Relaxed surfaces of Ba6CaNi2W3O18 (P-3m1)

Miller indices refer to the conventional cell with roughly a = 5.8 Å, c = 14.2 Å. A slab's termination, or an adsorbate's site, needn't be the most stable one. Unless it was free, the lattice is the bulk crystal's, which may come from another functional.

A (0001) slab (12 Ba, 2 Ca, 4 Ni, 36 O and 6 W atoms), relaxed in r2SCAN+U with the first 38 atoms held:
60
Lattice="5.7858 0 0 0 10.0214 0 0 0 30.0355" pbc="T T F"
O 1.37 0.791 10.085
O 4.416 0.791 10.085
Ba 0 3.34 10.117
O 2.893 3.429 10.085
O 1.523 5.802 10.085
O 4.263 5.802 10.085
O 0 8.439 10.085
Ba 2.893 8.351 10.117
Ni 2.893 1.67 11.309
Ni 0 6.681 11.309
Ba 0 0 12.448
Ba 2.893 5.011 12.448
O 1.385 2.541 12.508
O 4.401 2.541 12.508
O 0 4.939 12.508
O 1.508 7.552 12.508
O 4.277 7.552 12.508
O 2.893 9.95 12.508
W 0 3.34 13.607
W 2.893 8.351 13.607
O 0 1.798 14.731
O 1.336 4.112 14.731
O 4.45 4.112 14.731
O 2.893 6.808 14.731
O 1.557 9.123 14.731
O 4.229 9.123 14.731
Ba 2.893 1.67 14.816
Ba 0 6.681 14.816
Ca 0 0 16.092
Ca 2.893 5.011 16.092
Ba 0 3.34 17.368
Ba 2.893 8.351 17.368
O 1.557 0.899 17.453
O 4.229 0.899 17.453
O 2.893 3.213 17.453
O 1.336 5.91 17.453
O 4.45 5.91 17.453
O 0 8.224 17.453
Ni 2.889 8.357 7.188
Ba 2.884 1.814 7.826
O 2.894 6.621 7.786
O 1.382 9.234 7.804
O 4.397 9.231 7.81
O 5.784 1.528 7.899
O 1.539 4.242 7.91
O 4.239 4.238 7.909
Ba 5.784 6.507 7.943
W 2.892 4.955 8.927
W 5.783 0.05 8.952
W 2.895 1.618 18.599
W 0.001 6.736 18.623
O 2.889 0.12 19.638
Ba 2.893 5.207 19.624
O 1.369 7.463 19.626
O 4.422 7.465 19.626
O 1.506 2.467 19.734
O 4.293 2.458 19.731
Ba 0.008 9.865 19.746
O 0.001 5.069 19.757
Ni 0.003 3.336 20.346

A (0001) slab (12 Ba, 2 Ca, 4 Ni, 36 O and 6 W atoms), relaxed in r2SCAN+U with the first 19 atoms held:
60
Lattice="5.7858 0 0 0 10.0214 0 0 0 30.0355" pbc="T T F"
Ni 2.889 8.357 7.189
Ba 2.884 1.814 7.826
O 2.894 6.621 7.786
O 1.382 9.234 7.804
O 4.397 9.231 7.81
O 5.784 1.528 7.899
O 1.539 4.242 7.91
O 4.239 4.238 7.909
Ba 5.784 6.507 7.944
W 2.892 4.955 8.927
W 5.783 0.05 8.952
O 1.37 0.791 10.085
O 4.416 0.791 10.085
Ba 0 3.34 10.118
O 2.893 3.429 10.085
O 1.523 5.802 10.085
O 4.263 5.802 10.085
O 0 8.439 10.085
Ba 2.893 8.351 10.118
Ni 2.892 1.663 11.333
Ni 0 6.691 11.299
Ba 2.892 5.042 12.425
O 1.384 2.532 12.496
O 4.401 2.531 12.497
O 0.001 4.933 12.503
O 1.511 7.562 12.519
O 4.275 7.563 12.518
Ba 0 9.996 12.454
O 2.894 9.957 12.503
W 0 3.341 13.58
W 2.893 8.354 13.624
O 0.002 1.799 14.733
O 1.337 4.096 14.72
O 4.451 4.098 14.718
O 2.894 6.816 14.738
O 1.558 9.146 14.734
O 4.231 9.145 14.735
Ba 2.894 1.661 14.809
Ba 0.001 6.692 14.867
Ca 0.001 0.011 16.108
Ca 2.894 5.002 16.097
Ba 0.001 3.376 17.166
O 4.456 5.838 17.449
O 0.003 8.213 17.419
O 1.527 0.943 17.517
O 4.26 0.939 17.519
O 1.329 5.831 17.451
Ba 2.895 8.338 17.464
O 2.894 3.255 17.553
W 0.001 6.709 18.617
W 2.895 1.635 18.653
Ba 2.894 5.143 19.635
O 1.379 7.454 19.584
O 4.417 7.459 19.587
O 2.889 0.102 19.652
Ba 0.008 9.893 19.743
O 1.526 2.457 19.811
O 4.265 2.453 19.81
O 5.783 5.089 19.765
Ni 0.002 3.337 20.293

A (0001) slab with OH added as an adsorbate (12 Ba, 2 Ca, 1 H, 4 Ni, 37 O and 6 W atoms, net moment 1 μB), relaxed in r2SCAN+U with the first 19 atoms held:
62
Lattice="5.7858 0 0 0 10.0214 0 0 0 30.0355" pbc="T T F"
Ni 2.889 8.357 7.189
Ba 2.884 1.814 7.826
O 2.894 6.621 7.786
O 1.382 9.234 7.804
O 4.397 9.231 7.81
O 5.784 1.528 7.899
O 1.539 4.242 7.91
O 4.239 4.238 7.909
Ba 5.784 6.507 7.944
W 2.892 4.955 8.927
W 5.783 0.05 8.952
O 1.37 0.791 10.085
O 4.416 0.791 10.085
Ba 0 3.34 10.118
O 2.893 3.429 10.085
O 1.523 5.802 10.085
O 4.263 5.802 10.085
O 0 8.439 10.085
Ba 2.893 8.351 10.118
Ni 2.896 1.666 11.325
Ni 0.007 6.696 11.297
Ba 2.889 5.039 12.424
O 1.396 2.539 12.508
O 4.418 2.542 12.463
O 0.014 4.941 12.525
O 1.533 7.58 12.471
O 4.295 7.581 12.542
O 2.91 9.967 12.528
Ba 5.783 9.993 12.454
W 5.777 3.336 13.592
W 2.881 8.342 13.633
Ba 2.888 1.652 14.728
O 5.752 1.77 14.707
O 4.416 4.069 14.701
O 2.843 6.777 14.689
O 1.504 9.111 14.708
O 1.317 4.071 14.767
Ba 5.78 6.688 14.826
O 4.18 9.119 14.817
Ca 0.016 0.012 16.142
Ca 2.907 5.011 16.132
O 1.785 1.032 17.236
Ba 0.025 3.417 17.179
O 4.589 6.038 17.153
O 1.432 5.917 17.546
Ba 2.867 8.287 17.473
O 0.104 8.343 17.623
O 4.445 1.017 17.718
O 3.055 3.366 17.725
W 2.914 1.642 18.599
W 5.731 6.677 18.609
O 5.533 4.907 19.454
O 4.261 7.333 19.521
O 2.714 0.118 19.601
O 1.289 2.407 19.551
O 1.182 7.292 19.828
Ba 2.761 5.082 19.861
Ba 5.767 9.816 19.903
O 4.156 2.393 20.067
Ni 5.706 3.281 20.402
O 0.554 3.986 21.97
H 0.232 4.892 22.042

A (0001) slab with OH added as an adsorbate (12 Ba, 2 Ca, 1 H, 4 Ni, 37 O and 6 W atoms, net moment 1 μB), relaxed in r2SCAN+U with the first 19 atoms held:
62
Lattice="5.7858 0 0 0 10.0214 0 0 0 30.0355" pbc="T T F"
Ni 2.889 8.357 7.189
Ba 2.884 1.814 7.826
O 2.894 6.621 7.786
O 1.382 9.234 7.804
O 4.397 9.231 7.81
O 5.784 1.528 7.899
O 1.539 4.242 7.91
O 4.239 4.238 7.909
Ba 5.784 6.507 7.944
W 2.892 4.955 8.927
W 5.783 0.05 8.952
O 1.37 0.791 10.085
O 4.416 0.791 10.085
Ba 0 3.34 10.118
O 2.893 3.429 10.085
O 1.523 5.802 10.085
O 4.263 5.802 10.085
O 0 8.439 10.085
Ba 2.893 8.351 10.118
Ni 2.894 1.665 11.324
Ni 0.006 6.696 11.299
Ba 2.887 5.039 12.423
O 1.392 2.536 12.506
O 4.415 2.541 12.462
O 0.013 4.94 12.523
O 1.53 7.581 12.471
O 4.292 7.581 12.544
O 2.909 9.966 12.528
Ba 5.779 9.993 12.455
W 5.775 3.334 13.591
W 2.877 8.342 13.635
Ba 2.882 1.652 14.728
O 5.745 1.772 14.71
O 4.417 4.073 14.698
O 2.833 6.775 14.687
O 1.499 9.113 14.707
O 1.318 4.066 14.762
Ba 5.774 6.685 14.831
O 4.172 9.117 14.825
Ca 0.011 0.009 16.145
Ca 2.899 5.008 16.127
O 1.782 1.034 17.234
Ba 0.018 3.413 17.184
O 4.57 6.039 17.16
O 1.416 5.912 17.533
Ba 2.857 8.283 17.475
O 0.102 8.337 17.623
O 4.443 1.001 17.737
O 3.059 3.353 17.708
W 2.909 1.639 18.6
W 5.719 6.671 18.611
O 5.523 4.903 19.449
O 1.289 2.429 19.547
O 4.258 7.342 19.526
O 2.687 0.118 19.603
Ba 2.756 5.079 19.845
O 1.181 7.28 19.824
Ba 5.759 9.807 19.907
O 4.142 2.396 20.07
Ni 5.697 3.271 20.415
H 0.221 4.96 21.938
O 0.495 4.034 21.973

A (0001) slab with OH added as an adsorbate (12 Ba, 2 Ca, 1 H, 4 Ni, 37 O and 6 W atoms, net moment 1 μB), relaxed in r2SCAN+U with the first 19 atoms held:
62
Lattice="5.7858 0 0 0 10.0214 0 0 0 30.0355" pbc="T T F"
Ni 2.889 8.357 7.189
Ba 2.884 1.814 7.826
O 2.894 6.621 7.786
O 1.382 9.234 7.804
O 4.397 9.231 7.81
O 5.784 1.528 7.899
O 1.539 4.242 7.91
O 4.239 4.238 7.909
Ba 5.784 6.507 7.944
W 2.892 4.955 8.927
W 5.783 0.05 8.952
O 1.37 0.791 10.085
O 4.416 0.791 10.085
Ba 0 3.34 10.118
O 2.893 3.429 10.085
O 1.523 5.802 10.085
O 4.263 5.802 10.085
O 0 8.439 10.085
Ba 2.893 8.351 10.118
Ni 2.897 1.668 11.324
Ni 0.007 6.695 11.296
Ba 2.891 5.038 12.423
O 1.399 2.543 12.507
O 4.421 2.543 12.462
O 0.017 4.944 12.523
O 1.533 7.576 12.475
O 4.293 7.577 12.542
O 2.911 9.965 12.529
Ba 5.783 9.995 12.452
W 5.779 3.339 13.59
W 2.881 8.342 13.633
Ba 2.892 1.655 14.733
O 5.752 1.775 14.703
O 4.414 4.075 14.694
O 2.847 6.783 14.704
O 1.504 9.11 14.706
O 1.315 4.076 14.77
Ba 5.778 6.682 14.816
O 4.183 9.116 14.817
Ca 0.011 0.024 16.131
Ca 2.91 5.008 16.139
O 1.787 1.014 17.219
Ba 0.015 3.405 17.187
O 4.609 6.003 17.177
Ba 2.883 8.309 17.453
O 1.443 5.899 17.579
O 0.118 8.336 17.605
O 4.432 0.991 17.699
O 3.105 3.357 17.71
W 2.887 1.644 18.597
W 5.748 6.714 18.6
O 1.317 2.426 19.491
O 5.549 4.904 19.525
O 4.261 7.33 19.503
O 2.728 0.112 19.596
O 1.177 7.297 19.84
Ba 2.763 5.077 19.854
Ba 5.742 9.886 19.89
O 4.194 2.368 20.056
Ni 5.695 3.317 20.414
O 0.774 3.55 22.018
H 0.254 4.076 22.637

A (0001) slab with OH added as an adsorbate (12 Ba, 2 Ca, 1 H, 4 Ni, 37 O and 6 W atoms, net moment 1 μB), relaxed in r2SCAN+U with the first 19 atoms held:
62
Lattice="5.7858 0 0 0 10.0214 0 0 0 30.0355" pbc="T T F"
Ni 2.889 8.357 7.189
Ba 2.884 1.814 7.826
O 2.894 6.621 7.786
O 1.382 9.234 7.804
O 4.397 9.231 7.81
O 5.784 1.528 7.899
O 1.539 4.242 7.91
O 4.239 4.238 7.909
Ba 5.784 6.507 7.944
W 2.892 4.955 8.927
W 5.783 0.05 8.952
O 1.37 0.791 10.085
O 4.416 0.791 10.085
Ba 0 3.34 10.118
O 2.893 3.429 10.085
O 1.523 5.802 10.085
O 4.263 5.802 10.085
O 0 8.439 10.085
Ba 2.893 8.351 10.118
Ni 2.897 1.667 11.329
Ni 0.006 6.693 11.298
Ba 2.891 5.032 12.425
O 1.397 2.541 12.509
O 4.416 2.54 12.472
O 0.016 4.94 12.53
O 1.529 7.576 12.474
O 4.292 7.572 12.536
O 2.912 9.963 12.529
Ba 5.784 9.995 12.452
W 5.781 3.333 13.599
W 2.882 8.337 13.628
O 5.762 1.764 14.702
O 4.421 4.07 14.71
O 2.843 6.774 14.693
O 1.515 9.109 14.71
Ba 2.894 1.648 14.753
O 1.316 4.065 14.776
Ba 5.776 6.676 14.831
O 4.188 9.104 14.808
Ca 0.009 0.009 16.118
Ca 2.898 5.012 16.131
Ba 5.78 3.404 17.23
O 4.562 6.039 17.199
O 1.728 0.985 17.305
Ba 2.885 8.309 17.464
O 4.381 0.987 17.603
O 1.404 5.894 17.551
O 0.129 8.337 17.604
O 3.094 3.353 17.692
W 2.893 1.655 18.594
W 5.749 6.718 18.618
O 5.47 4.92 19.49
O 4.292 7.398 19.522
O 1.404 2.433 19.584
O 2.887 0.167 19.668
Ba 2.806 5.106 19.817
O 1.203 7.294 19.833
Ba 5.712 9.905 19.846
O 4.348 2.392 19.944
Ni 0.008 3.387 20.466
O 1.093 4.176 21.743
H 0.64 4.977 22.034

A (0001) slab with OH added as an adsorbate (12 Ba, 2 Ca, 1 H, 4 Ni, 37 O and 6 W atoms, net moment 1 μB), relaxed in r2SCAN+U with the first 19 atoms held:
62
Lattice="5.7858 0 0 0 10.0214 0 0 0 30.0355" pbc="T T F"
Ni 2.889 8.357 7.189
Ba 2.884 1.814 7.826
O 2.894 6.621 7.786
O 1.382 9.234 7.804
O 4.397 9.231 7.81
O 5.784 1.528 7.899
O 1.539 4.242 7.91
O 4.239 4.238 7.909
Ba 5.784 6.507 7.944
W 2.892 4.955 8.927
W 5.783 0.05 8.952
O 1.37 0.791 10.085
O 4.416 0.791 10.085
Ba 0 3.34 10.118
O 2.893 3.429 10.085
O 1.523 5.802 10.085
O 4.263 5.802 10.085
O 0 8.439 10.085
Ba 2.893 8.351 10.118
Ni 2.897 1.667 11.325
Ni 0.007 6.694 11.296
Ba 2.889 5.038 12.425
O 1.398 2.541 12.509
O 4.421 2.54 12.459
O 0.016 4.942 12.521
O 1.534 7.573 12.473
O 4.294 7.576 12.545
O 2.911 9.964 12.529
Ba 5.782 9.995 12.453
W 5.777 3.338 13.591
W 2.879 8.341 13.635
Ba 2.89 1.657 14.734
O 5.75 1.773 14.704
O 4.41 4.073 14.691
O 2.844 6.779 14.702
O 1.499 9.106 14.704
O 1.311 4.077 14.77
Ba 5.776 6.682 14.814
O 4.179 9.115 14.821
Ca 0.011 0.023 16.136
Ca 2.906 5.009 16.143
O 1.801 1.004 17.204
Ba 0.011 3.406 17.183
O 4.616 5.998 17.171
Ba 2.88 8.309 17.457
O 1.444 5.904 17.587
O 0.118 8.34 17.622
O 4.441 0.994 17.708
O 3.101 3.353 17.709
W 2.883 1.64 18.593
W 5.74 6.714 18.604
O 1.303 2.407 19.475
O 5.536 4.898 19.515
O 4.245 7.318 19.5
O 2.726 0.106 19.594
Ba 2.746 5.071 19.865
O 1.16 7.276 19.863
Ba 5.742 9.894 19.904
O 4.174 2.374 20.063
Ni 5.687 3.314 20.4
O 0.819 3.552 21.971
H 0.335 4.085 22.61

A (0001) slab with O added as an adsorbate (12 Ba, 2 Ca, 4 Ni, 37 O and 6 W atoms), relaxed in r2SCAN+U with the first 19 atoms held:
61
Lattice="5.7858 0 0 0 10.0214 0 0 0 30.0355" pbc="T T F"
Ni 2.889 8.357 7.189
Ba 2.884 1.814 7.826
O 2.894 6.621 7.786
O 1.382 9.234 7.804
O 4.397 9.231 7.81
O 5.784 1.528 7.899
O 1.539 4.242 7.91
O 4.239 4.238 7.909
Ba 5.784 6.507 7.944
W 2.892 4.955 8.927
W 5.783 0.05 8.952
O 1.37 0.791 10.085
O 4.416 0.791 10.085
Ba 0 3.34 10.118
O 2.893 3.429 10.085
O 1.523 5.802 10.085
O 4.263 5.802 10.085
O 0 8.439 10.085
Ba 2.893 8.351 10.118
Ni 2.892 1.667 11.334
Ni 0.001 6.689 11.298
Ba 2.892 5.041 12.422
O 1.384 2.53 12.5
O 4.402 2.531 12.497
O 0.005 4.933 12.501
O 1.511 7.564 12.514
O 4.277 7.564 12.52
Ba -0.001 9.998 12.452
O 2.896 9.958 12.508
W -0.001 3.343 13.589
W 2.892 8.354 13.624
O 5.781 1.801 14.74
O 1.335 4.101 14.721
O 4.45 4.109 14.711
O 2.888 6.812 14.73
O 1.551 9.137 14.733
O 4.228 9.133 14.746
Ba 2.892 1.67 14.796
Ba 0 6.686 14.845
Ca 5.785 0.005 16.105
Ca 2.894 5.012 16.092
Ba 5.785 3.393 17.228
O 1.564 0.898 17.484
O 4.253 0.883 17.531
O 2.926 3.236 17.464
O 1.339 5.847 17.469
O 4.454 5.868 17.453
O 0.019 8.231 17.471
Ba 2.895 8.323 17.489
W 2.891 1.645 18.59
W 0.002 6.721 18.624
O 1.453 2.574 19.614
O 1.374 7.425 19.627
O 4.418 7.443 19.616
O 2.872 0.222 19.736
O 4.322 2.549 19.67
O 5.773 5.01 19.726
Ba 2.891 5.129 19.684
Ba 5.785 9.912 19.874
Ni 5.782 3.326 20.474
O 0.095 2.951 22.192

A (0001) slab with O added as an adsorbate (12 Ba, 2 Ca, 4 Ni, 37 O and 6 W atoms), relaxed in r2SCAN+U with the first 19 atoms held:
61
Lattice="5.7858 0 0 0 10.0214 0 0 0 30.0355" pbc="T T F"
Ni 2.889 8.357 7.189
Ba 2.884 1.814 7.826
O 2.894 6.621 7.786
O 1.382 9.234 7.804
O 4.397 9.231 7.81
O 5.784 1.528 7.899
O 1.539 4.242 7.91
O 4.239 4.238 7.909
Ba 5.784 6.507 7.944
W 2.892 4.955 8.927
W 5.783 0.05 8.952
O 1.37 0.791 10.085
O 4.416 0.791 10.085
Ba 0 3.34 10.118
O 2.893 3.429 10.085
O 1.523 5.802 10.085
O 4.263 5.802 10.085
O 0 8.439 10.085
Ba 2.893 8.351 10.118
Ni 2.895 1.661 11.319
Ni 0.004 6.689 11.306
Ba 2.895 5.036 12.424
O 1.394 2.535 12.497
O 4.415 2.538 12.468
O 0.014 4.936 12.527
O 1.532 7.543 12.485
O 4.293 7.571 12.543
O 2.898 9.949 12.515
Ba 5.779 9.981 12.452
W 5.784 3.333 13.591
W 2.874 8.328 13.634
Ba 2.887 1.64 14.685
O 5.76 1.767 14.698
O 4.43 4.069 14.712
O 2.881 6.777 14.723
O 1.482 9.085 14.688
O 1.329 4.058 14.764
O 4.16 9.137 14.804
Ba 5.785 6.684 14.886
Ca 5.762 0.017 16.134
Ca 2.913 4.978 16.128
O 1.834 0.893 17.135
Ba 5.785 3.43 17.209
O 1.398 5.913 17.447
O 4.516 5.902 17.381
O 0.033 8.264 17.489
Ba 2.9 8.274 17.456
O 4.478 1.083 17.732
O 3.076 3.347 17.767
W 2.809 1.588 18.521
W 0.034 6.713 18.632
O 1.226 2.254 19.4
O 2.9 0.145 19.619
O 4.409 7.391 19.615
O 1.369 7.46 19.647
O 0.088 5.025 19.661
Ba 2.906 5.217 19.735
Ba 5.653 9.872 19.967
O 3.949 2.638 20.102
Ni 5.75 3.289 20.387
O 4.613 2.006 21.28

A (0001) slab with O added as an adsorbate (12 Ba, 2 Ca, 4 Ni, 37 O and 6 W atoms), relaxed in r2SCAN+U with the first 19 atoms held:
61
Lattice="5.7858 0 0 0 10.0214 0 0 0 30.0355" pbc="T T F"
Ni 2.889 8.357 7.189
Ba 2.884 1.814 7.826
O 2.894 6.621 7.786
O 1.382 9.234 7.804
O 4.397 9.231 7.81
O 5.784 1.528 7.899
O 1.539 4.242 7.91
O 4.239 4.238 7.909
Ba 5.784 6.507 7.944
W 2.892 4.955 8.927
W 5.783 0.05 8.952
O 1.37 0.791 10.085
O 4.416 0.791 10.085
Ba 0 3.34 10.118
O 2.893 3.429 10.085
O 1.523 5.802 10.085
O 4.263 5.802 10.085
O 0 8.439 10.085
Ba 2.893 8.351 10.118
Ni 2.898 1.668 11.325
Ni 0.006 6.695 11.297
Ba 2.891 5.039 12.425
O 1.395 2.545 12.503
O 4.415 2.544 12.472
O 0.01 4.944 12.528
O 1.534 7.575 12.473
O 4.294 7.577 12.536
Ba 0.001 9.995 12.451
O 2.91 9.964 12.523
W 5.782 3.34 13.594
W 2.884 8.34 13.629
Ba 2.896 1.65 14.727
O 5.767 1.772 14.701
O 4.423 4.067 14.714
O 2.852 6.779 14.697
O 1.51 9.108 14.704
O 1.323 4.074 14.765
Ba 5.777 6.687 14.831
O 4.189 9.12 14.805
Ca 0.02 0.02 16.12
Ca 2.899 5.015 16.139
O 1.803 0.976 17.249
Ba 0.006 3.424 17.197
O 4.566 6.039 17.19
O 1.398 5.907 17.531
Ba 2.868 8.299 17.498
O 4.43 1.041 17.635
O 0.077 8.349 17.594
O 3.017 3.381 17.737
W 2.923 1.654 18.578
W 5.745 6.725 18.599
O 1.252 2.305 19.508
O 5.491 4.915 19.476
O 4.299 7.366 19.549
O 2.875 0.169 19.651
O 1.233 7.332 19.768
Ba 2.798 5.118 19.932
Ba 5.718 9.901 19.913
O 4.288 2.457 19.958
Ni 0.029 3.371 20.399
O 0.939 3.914 21.667

A (0001) slab with O added as an adsorbate (12 Ba, 2 Ca, 4 Ni, 37 O and 6 W atoms), relaxed in r2SCAN+U with the first 19 atoms held:
61
Lattice="5.7858 0 0 0 10.0214 0 0 0 30.0355" pbc="T T F"
Ni 2.889 8.357 7.189
Ba 2.884 1.814 7.826
O 2.894 6.621 7.786
O 1.382 9.234 7.804
O 4.397 9.231 7.81
O 5.784 1.528 7.899
O 1.539 4.242 7.91
O 4.239 4.238 7.909
Ba 5.784 6.507 7.944
W 2.892 4.955 8.927
W 5.783 0.05 8.952
O 1.37 0.791 10.085
O 4.416 0.791 10.085
Ba 0 3.34 10.118
O 2.893 3.429 10.085
O 1.523 5.802 10.085
O 4.263 5.802 10.085
O 0 8.439 10.085
Ba 2.893 8.351 10.118
Ni 2.896 1.668 11.326
Ni 0.005 6.694 11.299
Ba 2.892 5.037 12.424
O 1.396 2.547 12.506
O 4.414 2.541 12.477
O 0.01 4.945 12.531
O 1.529 7.572 12.481
O 4.291 7.574 12.534
O 2.905 9.964 12.518
Ba 5.783 9.996 12.451
W 5.782 3.341 13.599
W 2.884 8.341 13.626
Ba 2.894 1.65 14.735
O 5.774 1.776 14.708
O 4.421 4.068 14.717
O 2.857 6.787 14.704
O 1.518 9.114 14.709
O 1.318 4.076 14.769
O 4.196 9.128 14.786
Ba 5.778 6.691 14.851
Ca 0.013 0.018 16.112
Ca 2.898 5.011 16.126
Ba 0.005 3.427 17.238
O 4.541 6.009 17.241
O 1.77 0.947 17.291
O 1.385 5.893 17.507
O 0.064 8.322 17.547
Ba 2.879 8.299 17.484
O 4.414 1.046 17.612
O 3.003 3.365 17.714
W 2.908 1.648 18.579
W 5.76 6.716 18.61
O 1.328 2.32 19.586
O 5.574 4.968 19.559
O 4.339 7.405 19.561
O 2.934 0.173 19.661
O 1.283 7.401 19.702
Ba 2.837 5.158 19.827
O 4.316 2.48 19.938
Ba 5.741 9.877 19.865
Ni 0.019 3.349 20.449
O 1.129 3.988 21.617

A (0001) slab with O added as an adsorbate (12 Ba, 2 Ca, 4 Ni, 37 O and 6 W atoms), relaxed in r2SCAN+U with the first 19 atoms held:
61
Lattice="5.7858 0 0 0 10.0214 0 0 0 30.0355" pbc="T T F"
Ni 2.889 8.357 7.189
Ba 2.884 1.814 7.826
O 2.894 6.621 7.786
O 1.382 9.234 7.804
O 4.397 9.231 7.81
O 5.784 1.528 7.899
O 1.539 4.242 7.91
O 4.239 4.238 7.909
Ba 5.784 6.507 7.944
W 2.892 4.955 8.927
W 5.783 0.05 8.952
O 1.37 0.791 10.085
O 4.416 0.791 10.085
Ba 0 3.34 10.118
O 2.893 3.429 10.085
O 1.523 5.802 10.085
O 4.263 5.802 10.085
O 0 8.439 10.085
Ba 2.893 8.351 10.118
Ni 2.892 1.665 11.328
Ni 0 6.69 11.299
Ba 2.891 5.043 12.422
O 1.38 2.526 12.501
O 4.404 2.53 12.496
O 0.004 4.933 12.497
O 1.51 7.565 12.519
O 4.278 7.566 12.527
O 2.896 9.957 12.504
Ba 5.784 10.001 12.454
W 5.783 3.345 13.588
W 2.89 8.359 13.625
O 5.775 1.806 14.749
O 1.337 4.102 14.715
O 4.443 4.114 14.701
O 2.885 6.821 14.739
O 1.548 9.15 14.729
O 4.221 9.146 14.75
Ba 2.889 1.676 14.801
Ba 5.783 6.686 14.853
Ca 0 0.006 16.114
Ca 2.893 5.002 16.085
Ba 5.785 3.379 17.234
O 4.453 5.863 17.43
O 0.026 8.209 17.426
O 1.574 0.882 17.506
O 2.934 3.212 17.465
O 1.337 5.833 17.452
Ba 2.893 8.312 17.461
O 4.274 0.867 17.589
W 2.895 1.642 18.62
W 0 6.705 18.596
O 1.435 2.592 19.614
O 1.37 7.429 19.598
O 4.421 7.457 19.583
O 4.307 2.566 19.715
O 5.759 5.014 19.685
Ba 2.882 5.132 19.701
O 2.849 0.238 19.782
Ba 0.006 9.873 19.833
Ni 0.002 3.358 20.49
O 0.211 3.318 22.223

A (0001) slab with O added as an adsorbate (12 Ba, 2 Ca, 4 Ni, 37 O and 6 W atoms, net moment 2 μB), relaxed in r2SCAN+U with the first 19 atoms held:
61
Lattice="5.7858 0 0 0 10.0214 0 0 0 30.0355" pbc="T T F"
Ni 2.889 8.357 7.189
Ba 2.884 1.814 7.826
O 2.894 6.621 7.786
O 1.382 9.234 7.804
O 4.397 9.231 7.81
O 5.784 1.528 7.899
O 1.539 4.242 7.91
O 4.239 4.238 7.909
Ba 5.784 6.507 7.944
W 2.892 4.955 8.927
W 5.783 0.05 8.952
O 1.37 0.791 10.085
O 4.416 0.791 10.085
Ba 0 3.34 10.118
O 2.893 3.429 10.085
O 1.523 5.802 10.085
O 4.263 5.802 10.085
O 0 8.439 10.085
Ba 2.893 8.351 10.118
Ni 2.893 1.657 11.327
Ni 0.001 6.683 11.297
Ba 2.893 5.043 12.419
O 1.382 2.504 12.508
O 4.403 2.506 12.507
O 0.004 4.907 12.452
O 1.511 7.548 12.549
O 2.897 9.93 12.478
Ba 0 10.002 12.461
O 4.278 7.548 12.553
W 0 3.351 13.584
W 2.893 8.366 13.639
Ba 2.892 1.688 14.75
O 1.339 4.148 14.67
O 4.449 4.155 14.663
O 1.558 9.191 14.731
O 4.227 9.186 14.741
O 5.782 1.838 14.793
Ba 0.001 6.683 14.816
O 2.89 6.856 14.806
Ca 2.897 4.96 16.112
Ca 0.004 0.008 16.166
O 2.911 2.96 17.172
Ba 0.003 3.372 17.209
O 0.022 8.041 17.224
Ba 2.903 8.291 17.369
O 1.359 5.719 17.544
O 4.443 5.738 17.525
O 1.531 0.726 17.751
O 4.278 0.703 17.789
W 0.012 6.7 18.569
W 2.905 1.656 18.655
O 1.544 2.951 19.434
O 4.256 2.915 19.471
O 1.37 7.542 19.513
O 4.443 7.552 19.508
Ba 2.907 5.269 19.788
O 5.78 5.15 19.872
Ba 0.037 9.858 19.967
O 2.845 0.585 20.098
Ni 0.016 3.366 20.374
O 0.044 2.038 21.515

A (0001) slab with O added as an adsorbate (12 Ba, 2 Ca, 4 Ni, 37 O and 6 W atoms, net moment 2 μB), relaxed in r2SCAN+U with the first 19 atoms held:
61
Lattice="5.7858 0 0 0 10.0214 0 0 0 30.0355" pbc="T T F"
Ni 2.889 8.357 7.189
Ba 2.884 1.814 7.826
O 2.894 6.621 7.786
O 1.382 9.234 7.804
O 4.397 9.231 7.81
O 5.784 1.528 7.899
O 1.539 4.242 7.91
O 4.239 4.238 7.909
Ba 5.784 6.507 7.944
W 2.892 4.955 8.927
W 5.783 0.05 8.952
O 1.37 0.791 10.085
O 4.416 0.791 10.085
Ba 0 3.34 10.118
O 2.893 3.429 10.085
O 1.523 5.802 10.085
O 4.263 5.802 10.085
O 0 8.439 10.085
Ba 2.893 8.351 10.118
Ni 2.893 1.656 11.324
Ni 0.001 6.68 11.296
O 0.004 4.906 12.446
Ba 2.894 5.039 12.42
O 1.383 2.507 12.502
O 4.404 2.509 12.503
O 2.896 9.924 12.476
Ba 0.001 10 12.463
O 1.51 7.542 12.552
O 4.277 7.54 12.552
W 0.002 3.351 13.579
W 2.894 8.361 13.639
Ba 2.896 1.687 14.741
O 1.338 4.154 14.668
O 4.453 4.16 14.663
O 1.562 9.185 14.733
O 4.232 9.179 14.735
O 0.001 1.832 14.785
Ba 0.002 6.686 14.814
O 2.894 6.853 14.81
Ca 2.896 4.965 16.124
Ca 0.003 10.012 16.167
O 2.913 2.936 17.112
Ba 5.781 3.378 17.161
O 0.009 8.026 17.238
Ba 2.896 8.273 17.39
O 1.361 5.722 17.572
O 4.436 5.73 17.559
O 1.514 0.706 17.766
O 4.278 0.701 17.77
W 2.897 1.657 18.615
W 0.005 6.694 18.596
O 1.548 2.987 19.38
O 4.25 2.981 19.4
O 1.353 7.564 19.537
O 4.439 7.562 19.533
O 0.002 5.147 19.909
Ba 2.9 5.28 19.859
Ba 0.003 9.884 20.035
O 2.899 0.636 20.088
Ni 0.011 3.324 20.296
O 0.022 2.095 21.448
